Relaxed point defects in Ba2ErNbO6 (I4/m)

Each is one defect in a periodic cell, named by the atoms that it adds and removes. Nearby atoms may have rearranged, and its site needn't be the most stable one. Unless it was free, the lattice is the bulk crystal's, which may come from another functional.

One interstitial H atom (Ba12Er6HNb6O36, charge -1), loosely relaxed in r2SCAN:
61
Lattice="2.972 -8.916 -4.2165 8.916 -2.972 4.2165 -2.972 -8.916 4.2165" pbc="T T T"
Ba 2.949 -11.922 -2.129
O 3.032 -9.082 -2.015
O 1.555 -13.47 -0.111
O 7.681 -13.277 -0.11
O 7.481 -10.315 -0.056
O 1.567 -7.522 -0.113
O 4.393 -7.512 -0.118
Nb 2.993 -14.905 0.022
O 4.406 -13.495 -0.037
Er 5.978 -11.956 -0.023
Er 0.006 -11.913 0.007
O 1.562 -10.359 0.021
Nb 2.984 -8.938 -0.008
Er 5.952 -5.966 0.018
O 1.643 -4.429 -0.047
O 1.477 -16.265 0.076
O 4.407 -10.356 0.13
O 10.323 -10.37 0.109
O 4.453 -4.371 0.137
O 8.805 -14.946 2
O 2.939 -14.743 2.028
Ba 8.927 -11.972 2.047
Ba 6.006 -9.026 1.992
O 8.832 -8.9 2.002
O 2.959 -8.803 2.006
Ba 2.946 -5.903 2.018
O 2.89 -2.891 1.995
Ba 2.978 -17.864 2.087
Ba 0.007 -14.881 2.094
Ba 3.003 -11.873 2.132
Ba 0.042 -8.923 2.127
Ba 5.972 -2.982 2.123
O 6.113 -17.879 2.201
Ba 5.913 -14.832 2.212
O 0.144 -11.971 2.2
O 6.009 -11.992 2.202
O 5.927 -6.223 2.215
O 0.056 -6.077 2.208
Ba 8.875 -5.975 2.178
O 4.533 -16.434 4.102
O -1.388 -10.479 4.076
O 4.494 -10.527 4.077
Nb 5.965 -17.848 4.209
Nb 0.054 -11.87 4.202
Nb 5.954 -11.878 4.232
O 1.463 -10.444 4.204
O 7.333 -10.438 4.209
Er 8.914 -8.911 4.204
Er 3.101 -8.788 4.22
H 5.569 -8.028 4.219
O 3.85 -6.734 4.227
Nb 5.819 -6.12 4.21
O 7.331 -4.568 4.179
Er 8.883 -3.045 4.226
O 7.368 -16.426 4.295
O 4.552 -13.341 4.312
O 7.392 -13.295 4.286
O 1.247 -7.524 4.333
O 7.625 -7.191 4.318
O 5.913 -11.8 6.234
Ba 6.042 -8.985 6.455

One interstitial H atom (Ba26Er13HNb13O78, charge +1), relaxed in r2SCAN:
131
Lattice="11.888 5.944 0 8.916 -8.916 -4.2165 -2.972 -2.972 -12.6496" pbc="T T T"
O 8.886 -8.898 -14.849
Ba 5.997 -8.759 -14.781
Ba 8.923 -5.934 -14.755
O 14.77 -2.863 -14.847
O 5.958 -5.96 -14.652
O 11.889 -5.956 -14.657
Ba 14.712 -5.987 -14.747
Ba 11.89 -2.965 -14.742
H 17.227 -5.317 -14.631
O 16.54 -4.487 -12.956
O 4.623 -4.429 -12.664
O 10.568 -4.423 -12.659
Er 14.883 -2.995 -12.66
O 7.461 1.322 -12.668
O 10.571 1.522 -12.684
O 7.443 -10.584 -12.641
Er 8.913 -8.922 -12.65
O 13.204 -7.457 -12.637
O 7.273 -7.447 -12.606
O 4.451 -7.283 -12.639
O 10.363 -7.262 -12.64
Nb 5.946 -5.928 -12.629
Nb 11.871 -5.944 -12.635
O 1.52 -4.622 -12.643
O 7.466 -4.623 -12.647
O 13.406 -4.632 -12.644
Er 2.976 -2.968 -12.642
Er 8.917 -2.967 -12.646
O 1.315 -1.518 -12.614
O 7.263 -1.515 -12.605
O 13.227 -1.518 -12.575
O 4.431 -1.316 -12.621
O 10.379 -1.32 -12.641
Nb 5.946 0.001 -12.63
Nb 11.899 -0.003 -12.636
O 5.923 -5.912 -10.623
O 11.877 -5.933 -10.63
O 5.949 0.04 -10.623
O 11.854 0.045 -10.629
O 8.942 -8.965 -10.45
Ba 5.96 -8.845 -10.499
Ba 14.797 -5.954 -10.488
Ba 2.979 -5.941 -10.539
Ba 8.916 -5.933 -10.54
O 14.945 -3.05 -10.452
Ba 0.022 -2.97 -10.544
Ba 5.939 -2.97 -10.526
Ba 11.888 -2.969 -10.54
Ba 2.96 -0.004 -10.539
Ba 8.915 -0.019 -10.544
O 8.973 2.891 -10.492
O 2.991 -3 -10.436
O 8.921 -2.977 -10.44
Nb 8.917 -8.914 -8.454
O 7.599 -7.397 -8.514
O 1.658 -1.45 -8.461
O 13.544 -1.451 -8.499
O 10.436 -7.604 -8.437
Er 5.948 -5.936 -8.409
Er 11.878 -5.94 -8.424
O 4.287 -4.494 -8.371
O 10.222 -4.491 -8.405
O 1.446 -4.278 -8.42
O 7.392 -4.276 -8.407
O 13.331 -4.279 -8.447
Nb 2.977 -2.971 -8.427
Nb 8.916 -2.964 -8.434
Nb 14.861 -2.974 -8.432
O 4.497 -1.653 -8.429
O 16.379 -1.653 -8.432
O 10.436 -1.648 -8.431
O 7.605 -1.442 -8.441
Er 5.947 0.005 -8.416
Er 11.893 0.003 -8.429
O 10.211 1.479 -8.407
O 7.415 1.667 -8.399
O 16.166 -4.496 -8.346
Nb 8.925 2.961 -8.252
O 8.863 -8.851 -6.442
O 2.939 -2.932 -6.411
O 8.915 -2.936 -6.415
O 14.827 -2.936 -6.422
O 8.821 3.096 -6.366
Ba 8.913 -5.919 -6.331
Ba 14.85 -5.947 -6.3
Ba 5.939 -2.968 -6.313
Ba 11.892 -2.971 -6.325
Ba 17.808 -2.963 -6.311
Ba 8.91 -0.051 -6.287
Ba 2.98 0.001 -6.323
Ba 14.865 -0.002 -6.313
Ba 11.956 2.969 -6.287
O 6.02 -6.038 -6.206
O 11.9 -5.958 -6.224
O 5.945 -0.009 -6.218
O 11.9 -0.016 -6.228
Er 8.923 -8.921 -4.32
O 4.635 -4.434 -4.296
O 10.574 1.537 -4.261
O 10.364 -7.259 -4.22
Nb 5.954 -5.955 -4.19
Nb 11.884 -5.945 -4.216
O 7.469 -4.628 -4.221
O 13.401 -4.629 -4.214
O 10.571 -4.417 -4.226
O 16.499 -4.433 -4.236
Er 2.99 -2.974 -4.203
Er 8.914 -2.963 -4.214
Er 14.842 -2.971 -4.22
O 1.315 -1.523 -4.167
O 7.258 -1.517 -4.198
O 13.193 -1.516 -4.197
O 4.424 -1.307 -4.2
O 10.358 -1.301 -4.207
O 16.324 -1.333 -4.202
Nb 5.946 0.006 -4.204
Nb 11.886 0.007 -4.214
O 7.476 1.311 -4.228
O 13.409 1.321 -4.214
O 4.632 1.532 -4.221
Er 8.913 2.977 -4.15
O 10.365 4.632 -4.206
O 7.283 -7.471 -4.013
O 5.937 0.03 -2.196
O 11.864 0.032 -2.203
Ba 5.943 -2.968 -2.099
Ba 2.994 -0.003 -2.117
Ba 8.913 -0.006 -2.089
Ba 11.906 2.95 -2.102
O 3.012 -3.011 -2
O 8.929 2.938 -1.991
